Relaxed surfaces of Zn2GeO4 (R-3)

Miller indices refer to the conventional cell with roughly a = 14.2 Å, c = 9.5 Å. A slab's termination, or an adsorbate's site, needn't be the most stable one. Unless it was free, the lattice is the bulk crystal's, which may come from another functional.

A (21-31) slab (18 Ge, 72 O and 36 Zn atoms), relaxed in r2SCAN+rVV10:
126
Lattice="8.7978 0 0 -0.7368 15.0821 0 0 0 26.2346" pbc="T T F"
O 1.957 0.288 7.335
O 0.833 7.131 7.322
O 7.573 10.561 7.51
O 4.091 14.958 7.5
O 7.741 4.949 7.578
Zn -0.16 8.975 7.635
O 4.06 5.594 7.667
Zn 2.619 6.744 7.713
Zn 1.63 1.959 7.904
Zn 5.602 14.016 7.923
O 7.238 14.884 7.968
O 1.499 10.07 8.053
Zn 0.847 11.873 8.3
Ge 2.565 14.781 8.259
Zn 7.043 3.486 8.42
Ge 8.489 6.254 8.397
O 2.34 3.547 8.527
O 5.416 12.266 8.724
O 2.284 13.081 8.71
Ge 3.919 4.321 8.812
O 7.589 7.709 8.79
O 5.26 3.155 8.942
Ge 6.849 11.257 8.933
O 8.575 2.343 9.011
O 2.866 7.903 9.277
O 8.194 12.292 9.437
Ge 8.157 0.623 9.453
Ge 2.111 9.443 9.578
O 3.383 0.745 9.735
Zn 3.735 12.294 9.753
O 0.413 5.583 9.903
Zn 1.003 3.772 9.967
Zn 5.034 1.611 10.195
O 6.496 10.125 10.235
O 3.312 10.486 10.309
O 6.637 0.551 10.371
O 3.736 4.968 10.451
Zn 7.745 8.672 10.467
O 0.562 0.034 10.581
O 0.742 9.453 10.691
Zn 3.342 6.818 10.795
Zn -0.191 13.24 11.053
Zn 2.159 0.939 11.226
Zn 4.853 9.741 11.201
O 3.929 13.33 11.407
O 1.61 2.791 11.48
O 4.76 7.848 11.638
Zn 5.605 14.274 11.734
Zn 0.232 6.174 11.803
O 7.537 7.377 11.875
O 1.31 12.44 11.977
O 4.903 2.351 12.066
Zn 4.329 4.213 12.131
O 1.929 7.047 12.096
O 6.966 12.935 12.072
Zn 0.96 10.564 12.284
Ge 2.652 13.393 12.612
Ge 5.983 7.129 12.654
O 5.187 10.745 12.825
O 2.065 15.037 12.777
O 5.719 5.407 12.874
O 0.027 4.609 12.978
Ge 1.382 3.491 13.087
Ge 6.679 11.591 13.147
O 8.034 10.473 13.256
O 2.874 4.337 13.409
O 2.342 9.675 13.36
O 5.996 0.045 13.458
Ge 5.409 1.689 13.623
Ge 2.078 7.953 13.581
Zn 7.101 4.518 13.95
O 6.132 8.035 14.139
Zn 3.732 10.87 14.103
O 1.095 2.147 14.163
O 3.158 12.731 14.169
O 6.751 2.642 14.257
O 0.524 7.705 14.359
Zn 7.828 8.908 14.431
Zn 2.456 0.809 14.501
O 3.301 7.234 14.596
O 4.132 1.752 14.827
O 6.451 12.291 14.755
Zn 3.208 5.341 15.033
Zn 5.902 14.143 15.009
Zn 8.252 1.842 15.182
Zn 4.719 8.264 15.439
O 7.319 5.629 15.544
O 7.499 15.048 15.654
Zn 0.316 6.41 15.768
O 4.325 10.115 15.784
O 4.749 4.596 15.926
O 1.424 14.531 15.864
O 1.565 4.958 16
Zn 3.027 13.471 16.039
O 7.648 9.499 16.332
Zn 7.058 11.31 16.268
Zn 4.326 2.788 16.482
O 4.678 14.337 16.5
Ge 5.95 5.639 16.657
O -0.133 2.79 16.797
Ge -0.096 14.459 16.781
O 5.195 7.179 16.958
O -0.514 12.739 17.224
Ge 1.212 3.825 17.301
O 2.801 11.927 17.293
O 0.472 7.373 17.445
Ge 4.142 10.761 17.423
O 5.777 2.001 17.524
O 2.645 2.816 17.51
O 5.721 11.535 17.708
Ge -0.428 8.828 17.838
Zn 1.018 11.597 17.815
Zn 7.214 3.209 17.934
Ge 5.496 0.301 17.976
O 6.562 5.012 18.181
O 0.823 0.198 18.267
Zn 2.459 1.066 18.312
Zn 6.431 13.123 18.33
Zn 5.442 8.338 18.522
Zn 8.221 6.108 18.6
O 4.001 9.488 18.567
O 3.97 0.124 18.735
O 0.487 4.521 18.724
O 0.32 10.133 18.657
O 7.228 7.951 18.913
O 6.104 14.794 18.899

A (11-20) slab (12 Ge, 48 O and 24 Zn atoms), relaxed in r2SCAN+rVV10:
84
Lattice="8.7978 0 0 3.4238 8.8682 0 0 0 28.275" pbc="T T F"
O 7.308 3.419 7.08
O 3.836 2.561 7.221
O 6.144 8.75 7.282
Zn 5.495 3.232 7.418
Ge 3.486 1.162 8.15
Zn 5.868 7.374 8.44
Ge 7.751 3.06 8.726
O 8.089 1.343 9.053
O 4.799 0.485 9.178
O 9.106 4.013 9.347
Zn 6.651 0.15 9.41
O 6.131 3.326 9.393
O 10.386 7.086 9.379
Zn 8.905 5.904 9.483
O 2.462 1.638 9.569
O 7.03 6.404 9.552
O 4.356 7.593 9.61
O 3.494 4.851 9.687
Zn 2.164 3.516 9.931
Zn 0.855 0.652 9.961
Ge 3.106 6.47 10.115
Zn 4.323 0.893 11.036
Zn 5.591 3.8 11.13
Ge 6.831 6.671 11.298
O 6.33 0.304 11.606
O 8.492 6.117 11.68
O 0.335 0.78 11.837
O 2.808 6.673 11.844
O 6.617 8.332 11.797
O 4.29 2.581 11.943
O 1.698 3.59 11.881
O 7.325 3.045 11.95
O 5.654 5.579 11.953
Ge 7.561 1.37 12.346
Zn 8.763 4.263 12.353
Zn 9.874 7.334 12.389
Zn 1.752 0.171 12.994
Ge 2.962 3.098 12.979
Zn 4.137 6.054 13.119
O 2.464 1.715 13.954
O 3.499 4.437 13.969
O 7.534 1.269 14.104
O 4.688 7.599 14.171
O 8.723 4.431 14.306
O 9.757 7.154 14.321
Zn 8.085 2.814 15.156
Ge 9.26 5.77 15.296
Zn 10.47 8.697 15.281
Zn 2.348 1.534 15.886
Zn 3.458 4.605 15.922
Ge 4.66 7.498 15.929
O 6.568 3.289 16.322
O 4.897 5.824 16.325
O 7.932 6.287 16.332
O 9.414 2.195 16.431
O 10.523 5.278 16.394
O 11.887 8.089 16.438
O 5.605 0.536 16.478
O 3.729 2.752 16.595
O 5.892 8.564 16.669
Ge 5.391 2.197 16.977
Zn 6.63 5.069 17.145
Zn 7.898 7.976 17.239
Ge 9.115 2.399 18.16
Zn 10.058 5.352 18.344
Zn 11.367 8.216 18.314
O 8.728 4.017 18.588
O 7.865 1.275 18.665
O 5.192 2.464 18.723
O 9.76 7.231 18.706
Zn 3.316 2.964 18.792
O 1.835 1.782 18.896
O 3.116 4.855 18.928
O 6.09 5.542 18.882
Zn 5.571 8.718 18.865
O 7.422 8.383 19.097
O 4.133 7.525 19.222
Ge 4.47 5.809 19.549
Zn 6.353 1.494 19.835
Ge 8.735 7.707 20.125
Zn 6.726 5.636 20.857
O 6.077 0.118 20.993
O 8.385 6.307 21.054
O 4.913 5.449 21.195

A (3-1-21) slab (18 Ge, 72 O and 36 Zn atoms), relaxed in r2SCAN+rVV10:
126
Lattice="8.7978 0 0 0.7368 15.0821 0 0 0 26.3547" pbc="T T F"
O 5.466 2.985 6.959
O 0.603 6.672 7.176
O 3.731 13.099 7.213
O 0.69 12.72 7.42
Zn 8.124 5.304 7.476
Zn 5.193 1.303 7.6
Zn 2.035 5.302 7.785
O 0.657 3.993 7.964
Ge 2.236 13.154 8.064
Zn 8.684 14.274 8.091
O 3.846 5.06 8.203
O 6.984 14.9 8.23
Ge 5.273 4.03 8.316
O 1.346 9.37 8.273
Zn 4.671 11.907 8.281
O 6.546 5.254 8.395
O 5.026 10.125 8.442
Ge 0.804 7.802 8.557
O 1.696 14.756 8.695
O 3.93 0.561 8.855
O 1.969 6.688 9.388
O 7.975 2.166 9.506
Zn 2.159 0.755 9.637
Ge 0.423 3.316 9.6
Zn 3.851 6.468 9.555
O 2.621 12.189 9.565
Ge 5.865 14.594 9.609
O 5.257 7.617 9.717
O 8.255 7.743 9.704
Zn 1.864 10.423 9.754
O 5.568 12.901 9.79
O 5.173 3.179 9.859
Zn 6.833 6.502 9.907
Ge 4.912 9.325 9.945
O 1.98 2.634 10.046
O 8.962 4.678 10.736
O 3.311 9.405 10.683
Zn 6.562 2.034 10.75
Zn 3.556 3.316 10.905
O 5.829 0.255 11.037
Zn 7.95 9.104 11.093
O 6.148 9.882 11.089
Zn 1.537 5.941 11.17
O 9.289 10.494 11.221
O 3.487 5.3 11.348
Zn 2.948 12.981 11.289
O 3.5 14.87 11.285
Zn 5.94 11.782 11.364
O 6.263 5.624 11.515
O 7.499 12.573 12.158
Zn 7.721 4.638 12.29
Ge 4.795 5.929 12.414
O 1.456 7.331 12.448
Zn 2.872 8.672 12.412
O 4.291 12.059 12.359
O 7.228 2.8 12.462
Ge 8.979 11.675 12.487
O 3.71 2.261 12.551
O 1.467 12.859 12.585
Zn 7.005 14.34 12.723
Ge 3.31 0.542 12.755
O 4.487 7.588 12.807
O 7.628 8.108 12.758
O 7.734 0.234 13.548
Ge 8.912 7.28 13.6
Zn 5.953 8.564 13.632
O 5.331 14.796 13.597
O 8.512 5.561 13.804
O 2.694 10.045 13.77
O 1.968 0.491 13.907
Ge 7.427 1.893 13.941
O 4.994 5.022 13.893
Ge 3.979 11.229 13.867
Zn 1.288 14.231 13.943
O 8.668 10.845 13.996
Zn 4.5 3.184 14.065
O 5.46 10.331 14.197
O 5.959 2.198 14.84
O 8.734 2.521 15.007
Zn 7.019 11.121 14.991
O 0.661 8.034 15.07
Zn 1.213 9.923 15.065
O 3.669 12.41 15.133
Zn 1.887 1.881 15.185
O 6.392 7.567 15.318
O 6.811 13.021 15.266
Zn 5.008 13.8 15.262
Zn 8.666 4.506 15.45
O 3.26 3.143 15.619
Zn 5.66 5.788 15.605
O 0.85 13.499 15.672
O 1.444 5.188 16.309
Zn 5.388 1.319 16.448
Ge 8.046 13.578 16.41
O 7.049 4.643 16.496
O 6.965 0.205 16.638
O 7.39 10.003 16.565
Zn 2.297 12.48 16.6
O 3.967 0.078 16.651
Zn 1.265 7.067 16.717
Ge 7.093 8.31 16.745
Zn 8.371 1.353 16.8
Ge 3 4.506 16.755
O 4.247 5.656 16.848
O 1.54 10.715 16.79
O 1.455 1.134 16.967
O 8.292 7.261 17.499
O 2.465 8.148 17.66
Ge 2.62 0.02 17.798
O 7.932 12.778 17.912
O 5.676 2.568 17.96
Ge 6.948 3.792 18.039
O 5.975 8.004 18.125
Zn 8.288 10.997 18.074
O 2.815 13.534 18.082
O 8.376 2.761 18.151
Zn 4.274 8.63 18.263
Ge 1.924 9.749 18.291
O 2.767 3.828 18.391
Zn 1.389 2.519 18.57
Zn 7.028 6.519 18.755
Zn 4.098 2.518 18.879
O 3.471 10.184 18.935
O 9.227 9.805 19.141
O 2.82 1.15 19.179
O 6.756 4.837 19.395

A (10-10) slab (18 Ge, 72 O and 36 Zn atoms), relaxed in r2SCAN+rVV10:
126
Lattice="9.5061 0 0 0 14.2156 0 0 0 26.1699" pbc="T T F"
O 7.2 4.759 6.986
O 3.344 4.892 7.133
O 7.901 8.281 7.274
Zn 7.204 6.544 7.505
Zn 4.09 3.313 7.78
Ge 7.211 3.51 8.133
O 5.748 2.538 8.241
O 8.66 2.509 8.151
Zn 0.897 3.195 8.244
O 5.285 6.944 8.178
O 2.514 2.271 8.262
Ge 3.782 6.055 8.349
O 2.333 11.437 8.416
O 5.665 12.042 8.445
O 8.557 12.064 8.454
O 2.458 7.165 8.656
Zn 2.237 9.584 8.774
Ge 8.442 8.539 8.905
Zn 5.476 8.649 9.014
Zn 3.925 12.228 9.08
Zn 0.789 12.315 9.065
Zn 0.85 6.516 9.23
Ge 7.108 12.451 9.272
O 0.99 0.165 9.422
O 8.559 6.806 9.394
O 3.877 0.092 9.548
O 0.475 9.193 9.488
O 7.149 0.037 9.603
Zn 5.554 1.032 9.639
Zn 8.771 0.962 9.579
Ge 2.456 1.073 9.62
O 7.083 9.255 9.74
O 7.285 4.296 9.814
O 0.748 4.511 9.808
O 3.996 4.889 9.752
O 3.879 9.271 9.767
Ge 8.78 4.047 10.758
Zn 2.539 4.107 10.767
Zn 5.523 4.244 10.754
O 2.414 2.206 10.987
O 8.893 2.339 11.05
O 3.887 11.724 11.042
O 7.061 11.907 10.976
O 5.504 2.343 11.144
O 0.728 11.917 11.054
Zn 0.694 10.013 11.333
Ge 3.888 10.022 11.374
Zn 7.038 10.089 11.507
O 2.403 9.487 12.154
O 5.329 9.47 12.195
O 8.709 4.902 12.267
O 8.659 9.427 12.322
Ge 0.819 12.946 12.442
Zn 4.02 13.033 12.406
O 2.511 4.909 12.54
O 5.446 4.996 12.533
Zn 7.179 13.063 12.463
O 2.275 13.932 12.499
O 8.898 13.981 12.581
O 5.579 14.172 12.572
Zn 2.345 1.608 12.843
Ge 5.532 1.687 12.764
Zn 8.72 1.657 12.861
Zn 0.786 5.451 13.309
Zn 7.161 5.499 13.326
Ge 3.974 5.421 13.406
O 4.06 2.111 13.637
O 6.995 2.199 13.629
O 3.927 7.151 13.598
O 0.608 7.342 13.589
O 7.231 7.392 13.671
Zn 2.327 8.26 13.707
Ge 8.688 8.377 13.728
Zn 5.486 8.29 13.764
O 0.847 11.896 13.848
O 0.797 2.206 13.903
O 7.104 11.836 14.016
O 4.178 11.854 13.975
Zn 2.468 11.235 14.663
Ge 5.618 11.301 14.796
Zn 8.813 11.311 14.837
O 4.002 4.765 15.026
O 0.613 4.769 15.12
O 8.778 9.406 15.116
O 5.619 9.599 15.127
O 7.092 4.902 15.183
O 2.445 9.416 15.194
Zn 3.983 2.864 15.416
Zn 6.967 3.001 15.403
Ge 0.726 3.061 15.412
O 5.51 2.219 16.418
O 8.758 2.597 16.362
O 2.221 2.812 16.356
O 2.423 12.068 16.43
O 5.627 12.052 16.403
Ge 7.05 6.035 16.55
Zn 3.952 6.076 16.531
Zn 0.735 6.146 16.591
O 5.629 7.016 16.622
O 2.357 7.071 16.566
O 8.516 6.943 16.748
O 9.031 12.13 16.682
O 0.948 0.302 16.776
Zn 8.656 0.591 16.94
Ge 2.398 8.872 16.898
Zn 8.717 9.008 17.105
Zn 5.581 9.096 17.09
Zn 4.03 12.674 17.156
Ge 1.064 12.784 17.265
Zn 7.269 11.739 17.396
O 7.048 14.159 17.513
O 0.949 9.259 17.716
O 3.841 9.281 17.725
Ge 5.724 1.053 17.821
O 7.173 9.887 17.754
Zn 8.609 3.913 17.926
O 3.758 4.57 17.929
O 6.992 4.837 17.908
O 4.221 0.164 17.992
Ge 2.295 3.598 18.037
O 0.846 4.599 18.019
Zn 5.416 3.795 18.389
Zn 2.302 0.564 18.665
O 1.605 13.042 18.895
O 6.162 2.215 19.037
O 2.306 2.349 19.184

A (10-10) slab (18 Ge, 72 O and 36 Zn atoms), relaxed in r2SCAN+rVV10 with the first 54 atoms held:
126
Lattice="9.5061 0 0 0 14.2156 0 0 0 26.4394" pbc="T T F"
Zn 8.708 11.322 10.845
Ge 5.548 11.302 10.9
Zn 2.365 11.365 10.87
O 3.954 4.746 11.074
O 8.72 9.399 11.114
O 5.552 9.562 11.127
O 0.786 4.653 11.208
O 7.123 4.816 11.221
O 2.383 9.47 11.262
Ge 0.79 2.914 11.435
Zn 3.972 2.85 11.466
Zn 7.136 2.893 11.491
O 2.255 2.362 12.229
O 8.846 2.376 12.279
O 5.552 2.316 12.436
O 5.552 11.959 12.539
Zn 3.967 5.941 12.605
Ge 7.127 5.883 12.614
O 2.384 7.048 12.632
Zn 0.803 5.941 12.654
O 8.592 6.845 12.695
O 5.677 6.882 12.658
O 2.255 12.116 12.683
O 8.846 12.065 12.671
Ge 2.379 8.797 12.882
Zn 5.539 8.834 12.928
Zn 8.703 8.791 12.952
Zn 3.972 12.532 13.487
Zn 7.136 12.489 13.512
Ge 0.79 12.527 13.558
O 4.083 0.262 13.744
O 0.785 0.06 13.808
O 6.998 0.226 13.781
Zn 2.365 1.167 13.785
Ge 5.548 1.225 13.825
Zn 8.708 1.167 13.835
O 0.914 9.208 13.756
O 3.829 9.258 13.769
O 7.122 9.364 13.9
O 7.122 4.792 14.003
O 0.914 4.746 14.211
O 3.829 4.731 14.161
Zn 5.539 4.215 14.948
Ge 2.379 4.194 15.004
Zn 8.703 4.257 14.974
O 5.552 2.291 15.218
O 2.383 2.455 15.231
O 0.786 11.854 15.177
O 7.123 11.761 15.312
O 3.954 11.924 15.325
O 8.72 2.362 15.366
Ge 7.127 10.022 15.539
Zn 0.803 9.958 15.57
Zn 3.967 10.001 15.595
O 3.517 11.943 7.13
O 0.11 12.152 7.279
O 6.262 12.621 7.473
Zn 4.504 13.525 7.493
O 5.53 1.111 7.59
Zn 7.251 14.088 7.891
Zn 0.776 10.56 8.036
Zn 7.057 11.013 8.16
O 2.255 14.102 8.24
O 5.385 9.802 8.282
Ge 3.91 10.741 8.261
O 8.952 0.437 8.362
O 8.574 9.666 8.423
Ge 0.686 13.325 8.416
O 8.696 4.369 8.524
O 2.457 9.744 8.499
O 2.476 4.808 8.56
O 5.372 4.319 8.67
Ge 5.477 2.448 8.757
Zn 8.743 2.465 8.777
Zn 2.391 1.502 9.114
Zn 0.744 5.242 9.258
Zn 7.266 5.298 9.33
Ge 3.9 5.241 9.391
O 4.045 7.036 9.476
O 0.607 7.349 9.527
O 7.249 7.319 9.524
O 6.966 2.212 9.644
Zn 5.549 8.291 9.588
O 4.062 2.073 9.706
Zn 2.391 8.145 9.73
Ge 8.671 8.37 9.657
O 0.838 2.222 9.839
O 4.083 11.68 9.931
O 0.789 12.174 9.885
O 6.997 11.811 10.081
O 5.678 9.513 16.359
O 8.592 9.644 16.509
O 2.33 4.886 16.6
O 2.379 9.149 16.555
O 8.613 5.035 16.733
Zn 0.778 13.179 16.709
O 5.709 4.896 16.796
Ge 4.004 12.953 16.782
Zn 7.126 13.032 16.851
O 2.562 13.974 16.913
O 5.426 14.004 16.915
O 8.63 0.072 16.963
Ge 8.774 1.867 17.049
Zn 5.409 1.81 17.11
Zn 2.425 1.866 17.181
Zn 0.778 5.606 17.326
Zn 3.932 4.643 17.662
Ge 7.198 4.66 17.682
O 7.302 2.789 17.769
O 0.693 2.299 17.879
O 3.979 2.739 17.915
O 0.712 11.58 17.941
Ge 2.483 7.998 18.024
O 4.101 11.657 18.017
O 3.722 6.671 18.077
O 0.914 7.221 18.2
Ge 8.764 10.582 18.178
O 7.29 11.521 18.157
Zn 5.618 10.31 18.279
Zn 2.393 10.764 18.403
Zn 5.424 7.235 18.548
O 7.145 5.997 18.85
Zn 8.171 7.798 18.946
O 6.413 8.702 18.967
O 3.059 9.172 19.16
O 9.158 9.38 19.309

A (10-11) slab (12 Ge, 48 O and 24 Zn atoms), relaxed in r2SCAN+rVV10 with the first 49 atoms held:
84
Lattice="8.7978 0 0 -2.687 8.3774 0 0 0 31.0257" pbc="T T F"
O 3.817 1.201 11.434
O 5.026 7.336 11.38
O 7.194 1.731 11.744
O -0.645 7.348 11.807
O 3.446 4.341 11.979
Zn 1.694 5.251 12.034
O 6.306 4.757 12.245
Zn -1.059 3.457 12.42
Ge 7.425 0.197 12.59
Ge 4.796 4.496 13.099
Zn 4.483 1.237 13.269
O 3.229 8.315 13.444
O -0.023 0.353 13.71
Zn -0.957 7.82 13.655
O 5.028 2.963 13.945
O 1.382 5.724 13.882
O -0.393 3.493 14.255
O 4.508 5.735 14.309
O 3.081 0.575 14.494
Zn 2.856 6.772 14.553
O -1.213 6.233 14.745
Ge 0.088 5.065 14.887
Zn -0.192 1.717 15.097
Zn 5.877 6.076 15.643
Zn 5.576 2.808 15.789
O 6.931 1.449 16.042
Ge 2.817 0.996 16.184
O 1.286 1.864 16.333
O 2.763 7.351 16.404
O 0.691 4.956 16.532
O 6.156 4.431 16.681
O 4.084 2.036 16.809
O 5.562 7.524 16.88
Ge 6.718 0.014 17.029
O -0.084 7.939 17.171
Zn 1.271 6.58 17.425
Zn 0.971 3.311 17.57
Zn -1.759 7.67 18.116
Ge 6.76 4.322 18.326
O -0.737 3.154 18.468
O 6.454 0.435 18.719
Zn 3.991 2.615 18.66
O 2.339 3.652 18.904
O -1.557 5.894 18.959
O 5.465 3.664 19.332
O 1.82 6.425 19.268
O 0.759 0.657 19.503
Zn 7.804 1.568 19.558
O 3.619 1.073 19.769
O 4.684 4.157 7.086
Zn 2.872 4.399 7.822
O 0.936 4.843 8.215
Ge 5.379 4.702 8.578
Zn -0.24 6.262 8.555
O -0.41 2.344 8.899
O 3.944 5.666 8.984
O 6.786 5.654 9.123
O 0.111 7.992 9.117
O 2.392 2.994 9.222
Ge 0.734 3.505 9.422
O 5.379 3.325 9.725
Zn 6.885 2.275 9.927
Zn 3.58 6.703 10.399
Zn 3.684 2.933 10.587
Ge 0.586 8.05 10.764
Zn 6.694 6.269 11.04
O 0.367 4.122 11.082
O 1.898 6.918 11.087
Zn 2.444 8.21 20.107
Ge 2.199 4.86 20.16
Zn -0.344 6.048 20.456
Ge 2.111 0.706 20.63
O 7.214 2.673 21.056
O 0.722 4.61 21.124
Zn 5.47 3.94 21.167
O 3.54 4.609 21.275
O -0.351 7.594 21.445
O 5.981 0.172 21.783
O 1.811 2.011 21.802
Zn 0.116 2.977 22.12
Zn 3.373 2.842 22.275
Ge 6.542 1.658 22.434
O 5.16 2.83 22.74
O 7.9 1.971 23.452

A (10-11) slab (12 Ge, 48 O and 24 Zn atoms), relaxed in r2SCAN+rVV10:
84
Lattice="8.7978 0 0 -2.687 8.3774 0 0 0 28.8384" pbc="T T F"
O 4.208 7.619 6.861
O 4.218 0.833 7.349
O 5.525 4.599 7.533
Ge 5.786 0.242 7.703
Zn 5.227 6.443 7.879
O 6.764 1.812 8.012
Ge 5.869 3.297 8.572
Zn 3.181 1.507 8.822
Zn -0.289 2.137 9.028
O 1.59 2.701 9.122
Zn -0.813 5.576 9.152
O -2.176 6.818 9.22
O 2.984 7.759 9.289
O 4.612 2.696 9.623
O 7.311 3.763 9.558
O 1.012 5.413 9.603
O 2.665 0.054 10.039
O 8.568 0.655 10.244
Zn 1.425 7.188 10.345
Ge 1.516 3.917 10.407
Zn 6.789 0.089 10.545
Ge -1.575 7.881 10.697
O 2.887 4.334 11.398
Zn 4.467 3.163 11.487
O 0.273 3.357 11.543
Zn -1.357 4.389 11.538
O -0.993 6.328 11.527
O 6.569 1.245 12.03
O 2.388 7.308 12.085
O 0.966 0.25 12.433
Zn -0.361 1.672 12.416
O 5.766 4.264 12.411
O 3.945 1.614 12.508
Ge 5.219 0.499 12.911
Zn 2.519 5.509 12.941
Zn 2.278 1.262 13.401
Zn -0.653 6.55 13.442
O 0.799 5.161 13.775
Ge 5.505 4.684 14.103
O -0.654 2.605 14.176
O 3.997 5.598 14.213
O 0.375 8.017 14.247
O 5.747 0.358 14.563
O 2.125 2.777 14.598
O 6.776 5.77 14.634
Ge 0.617 3.692 14.707
O 5.323 3.215 15.035
Zn 6.775 1.825 15.368
Zn 3.843 7.114 15.409
Zn 3.603 2.866 15.869
Ge 0.903 7.877 15.899
O 2.177 6.761 16.302
O 0.356 4.112 16.399
Zn 6.483 6.704 16.394
O 5.156 8.125 16.377
O 3.734 1.068 16.725
O -0.447 7.13 16.78
O 7.115 2.047 17.283
Zn 7.479 3.986 17.272
O 5.849 5.018 17.267
Zn 1.655 5.212 17.323
O 3.235 4.041 17.412
Ge 7.697 0.495 18.113
Zn -0.667 8.287 18.265
Ge 4.606 4.458 18.403
Zn 4.697 1.187 18.465
O -2.446 7.721 18.566
O 3.457 8.322 18.771
O 5.11 2.962 19.207
O 1.51 5.68 19.187
O -1.189 4.613 19.252
O 3.138 0.616 19.521
O -0.5 1.558 19.59
Zn 6.935 2.8 19.658
O 4.532 5.674 19.688
Zn 6.411 6.239 19.782
Zn 2.941 6.868 19.988
Ge 0.253 5.078 20.238
O -0.642 6.563 20.798
Zn 0.895 1.932 20.931
Ge 0.336 8.134 21.107
O 0.597 3.776 21.277
O 1.904 7.543 21.461
O 1.914 0.757 21.949
